Relaxed surfaces of Mg5Bi7Te16 (R3m)

Miller indices refer to the conventional cell with roughly a = 8.6 Å, c = 41.4 Å. A slab's termination, or an adsorbate's site, needn't be the most stable one. Unless it was free, the lattice is the bulk crystal's, which may come from another functional.

A (0001) slab (7 Bi, 5 Mg and 16 Te atoms), relaxed in RPBE with the first 12 atoms held:
28
Lattice="8.6256 0 0 -4.3128 7.47 0 0 0 25.5371" pbc="T T F"
Te 4.313 2.49 11.134
Te 0 2.471 11.176
Te -2.173 6.234 11.176
Te 2.173 6.234 11.176
Mg 4.313 0.025 12.808
Mg 2.178 3.723 12.808
Mg 6.448 3.723 12.808
Mg 0 0 12.945
Te 0 4.98 14.391
Te 2.221 1.282 14.451
Te 6.405 1.282 14.451
Te 4.313 4.906 14.451
Te 0 0 7.17
Te -2.145 3.742 7.195
Te 2.145 3.742 7.195
Te 0 7.456 7.195
Bi 2.15 1.241 8.969
Bi 6.476 1.241 8.969
Bi 0 4.98 9.019
Bi 4.313 4.987 8.969
Mg 4.313 2.49 16.521
Bi 0 2.524 16.693
Bi -2.127 6.208 16.693
Bi 2.127 6.208 16.693
Te 4.313 0.127 18.308
Te 2.267 3.671 18.308
Te 6.359 3.671 18.308
Te 0 0 18.428

A (0001) slab with CO added as an adsorbate (7 Bi, 1 C, 5 Mg, 1 O and 16 Te atoms), relaxed in RPBE with the first 20 atoms held:
30
Lattice="8.6256 0 0 -4.3128 7.47 0 0 0 25.5371" pbc="T T F"
Te 0 0 5.92
Te -2.145 3.742 5.945
Te 2.145 3.742 5.945
Te 0 7.456 5.945
Bi 2.15 1.241 7.719
Bi 6.476 1.241 7.719
Bi 4.313 4.987 7.719
Bi 0 4.98 7.769
Te 0 2.471 9.926
Te 4.313 2.49 9.884
Te -2.173 6.234 9.926
Te 2.173 6.234 9.926
Mg 4.313 0.025 11.558
Mg 2.178 3.723 11.558
Mg 6.448 3.723 11.558
Mg 0 0 11.695
Te 0 4.98 13.141
Te 2.221 1.282 13.201
Te 6.405 1.282 13.201
Te 4.313 4.906 13.201
Mg 4.315 2.485 15.264
Bi 0.003 2.52 15.445
Bi -2.127 6.207 15.444
Bi 2.131 6.207 15.445
Te 4.314 0.124 17.055
Te 2.268 3.67 17.054
Te 6.36 3.669 17.052
Te -4.312 7.469 17.182
O -2.301 6.134 21.219
C -2.049 5.1 21.627

A (0001) slab with CO2H added as an adsorbate (7 Bi, 1 C, 1 H, 5 Mg, 2 O and 16 Te atoms), relaxed in RPBE with the first 20 atoms held:
32
Lattice="8.6256 0 0 -4.3128 7.47 0 0 0 25.5371" pbc="T T F"
Te 0 0 5.92
Te -2.145 3.742 5.945
Te 2.145 3.742 5.945
Te 0 7.456 5.945
Bi 2.15 1.241 7.719
Bi 6.476 1.241 7.719
Bi 4.313 4.987 7.719
Bi 0 4.98 7.769
Te 0 2.471 9.926
Te 4.313 2.49 9.884
Te -2.173 6.234 9.926
Te 2.173 6.234 9.926
Mg 4.313 0.025 11.558
Mg 2.178 3.723 11.558
Mg 6.448 3.723 11.558
Mg 0 0 11.695
Te 0 4.98 13.141
Te 2.221 1.282 13.201
Te 6.405 1.282 13.201
Te 4.313 4.906 13.201
Mg 4.188 2.408 14.999
Bi 0.155 2.53 15.4
Bi 2.224 6.225 15.367
Bi -2.042 6.309 15.393
Te 4.401 0.202 16.992
Te 2.432 3.667 16.976
Te 0.062 0.025 17.156
Te -2.083 3.787 17.213
H -0.461 5.769 18.728
C -1.027 3.99 19.241
O -0.451 5.159 19.51
O -1.087 3.051 19.98
